Relaxed surfaces of OsSi2W5 (P4mm)

Miller indices refer to the conventional cell with roughly a = 3.1 Å, c = 11.7 Å. A slab's termination, or an adsorbate's site, needn't be the most stable one. Unless it was free, the lattice is the bulk crystal's, which may come from another functional.

A (001) slab (OsSi2W5), relaxed in r2SCAN with the first 4 atoms held:
8
Lattice="3.1594 0 0 0 3.1594 0 0 0 25.2046" pbc="T T F"
Si 0 0 6.219
W 1.58 1.58 7.415
W 0 0 9.011
W 1.58 1.58 10.537
W 0 0 12.127
W 1.58 1.58 13.691
Os 0 0 15.306
Si 1.58 1.58 16.573

A (001) slab (OsSi2W5), relaxed in r2SCAN with the first 4 atoms held:
8
Lattice="3.1594 0 0 0 3.1594 0 0 0 25.2046" pbc="T T F"
Si 1.58 1.58 6.193
Os 0 0 7.424
W 1.58 1.58 9.082
W 0 0 10.563
W 1.58 1.58 12.157
W 0 0 13.748
W 1.58 1.58 15.315
Si 0 0 16.534

A (001) slab with H2O added as an adsorbate (H2OOs4Si8W20), relaxed in r2SCAN with the first 16 atoms held:
35
Lattice="6.3188 0 0 0 6.3188 0 0 0 25.2046" pbc="T T F"
Si 0 0 6.219
Si 3.159 0 6.219
Si 0 3.159 6.219
Si 3.159 3.159 6.219
W 1.58 1.58 7.415
W 4.739 1.58 7.415
W 1.58 4.739 7.415
W 4.739 4.739 7.415
W 0 0 9.011
W 3.159 0 9.011
W 0 3.159 9.011
W 3.159 3.159 9.011
W 1.58 1.58 10.537
W 4.739 1.58 10.537
W 1.58 4.739 10.537
W 4.739 4.739 10.537
W -0.001 3.16 12.119
W 3.161 3.165 12.12
W 3.161 6.318 12.115
W 6.314 6.317 12.12
W 1.577 1.582 13.627
W 4.748 4.731 13.635
W 4.741 1.586 13.71
W 1.574 4.737 13.711
Os 3.131 0.03 15.246
Os 0.047 0.083 15.317
Os 0.065 3.092 15.343
Os 3.078 3.11 15.318
Si 4.746 4.735 16.353
Si 1.598 1.561 16.487
Si 4.764 1.574 16.74
Si 1.584 4.712 16.739
O 1.885 1.266 18.306
H 1.744 0.279 18.374
H 2.871 1.396 18.382

A (001) slab with H2O added as an adsorbate (H2OOs4Si8W20), relaxed in r2SCAN with the first 16 atoms held:
35
Lattice="6.3188 0 0 0 6.3188 0 0 0 25.2046" pbc="T T F"
Si 1.58 1.58 6.193
Si 4.739 1.58 6.193
Si 1.58 4.739 6.193
Si 4.739 4.739 6.193
Os 0 0 7.424
Os 3.159 0 7.424
Os 0 3.159 7.424
Os 3.159 3.159 7.424
W 1.58 1.58 9.082
W 4.739 1.58 9.082
W 1.58 4.739 9.082
W 4.739 4.739 9.082
W 0 0 10.563
W 3.159 0 10.563
W 0 3.159 10.563
W 3.159 3.159 10.563
W 1.582 1.583 12.155
W 4.737 1.582 12.154
W 1.581 4.738 12.152
W 4.736 4.737 12.155
W 6.318 0.001 13.703
W 3.161 3.158 13.735
W 3.156 0 13.772
W 0 3.163 13.772
W 1.569 1.571 15.309
W 4.746 1.573 15.303
W 1.579 4.74 15.295
W 4.748 4.75 15.31
Si 6.314 0.005 16.469
Si 3.165 3.154 16.502
Si 3.161 0.008 16.67
Si 6.312 3.158 16.669
O 0.225 6.09 18.418
H 0.089 5.121 18.51
H 1.195 6.221 18.509

A (001) slab with NH3 added as an adsorbate (H3NOs4Si8W20), relaxed in r2SCAN with the first 16 atoms held:
36
Lattice="6.3188 0 0 0 6.3188 0 0 0 25.2046" pbc="T T F"
Si 0 0 6.219
Si 3.159 0 6.219
Si 0 3.159 6.219
Si 3.159 3.159 6.219
W 1.58 1.58 7.415
W 4.739 1.58 7.415
W 1.58 4.739 7.415
W 4.739 4.739 7.415
W 0 0 9.011
W 3.159 0 9.011
W 0 3.159 9.011
W 3.159 3.159 9.011
W 1.58 1.58 10.537
W 4.739 1.58 10.537
W 1.58 4.739 10.537
W 4.739 4.739 10.537
W 0.002 3.163 12.118
W 3.164 3.162 12.118
W 0.002 6.315 12.118
W 3.164 6.316 12.118
W 1.583 1.58 13.626
W 4.74 4.739 13.636
W 4.744 1.58 13.705
W 1.583 4.739 13.714
Os 0.051 0.064 15.302
Os 3.119 0.074 15.309
Os 0.051 3.096 15.302
Os 3.119 3.086 15.309
Si 4.742 4.739 16.359
Si 1.578 1.58 16.492
Si 1.579 4.739 16.715
Si 4.724 1.58 16.752
N 1.457 1.58 18.388
H 0.453 1.58 18.606
H 1.893 0.739 18.762
H 1.893 2.42 18.762

A (001) slab with NH3 added as an adsorbate (H3NOs4Si8W20), relaxed in r2SCAN with the first 16 atoms held:
36
Lattice="6.3188 0 0 0 6.3188 0 0 0 25.2046" pbc="T T F"
Si 1.58 1.58 6.193
Si 4.739 1.58 6.193
Si 1.58 4.739 6.193
Si 4.739 4.739 6.193
Os 0 0 7.424
Os 3.159 0 7.424
Os 0 3.159 7.424
Os 3.159 3.159 7.424
W 1.58 1.58 9.082
W 4.739 1.58 9.082
W 1.58 4.739 9.082
W 4.739 4.739 9.082
W 0 0 10.563
W 3.159 0 10.563
W 0 3.159 10.563
W 3.159 3.159 10.563
W 1.578 1.578 12.154
W 4.741 1.578 12.154
W 1.578 4.741 12.154
W 4.741 4.741 12.155
W 0 0 13.734
W 3.159 3.159 13.703
W 3.16 -0.001 13.773
W 6.318 3.159 13.773
W 1.587 1.587 15.301
W 4.732 1.586 15.302
W 1.586 4.732 15.302
W 4.733 4.732 15.304
Si 0.001 0.002 16.502
Si 3.159 3.162 16.484
Si 3.157 0.002 16.678
Si 0.003 3.156 16.677
N 3.181 3.195 18.437
H 3.05 4.163 18.731
H 2.433 2.609 18.799
H 4.089 2.858 18.754
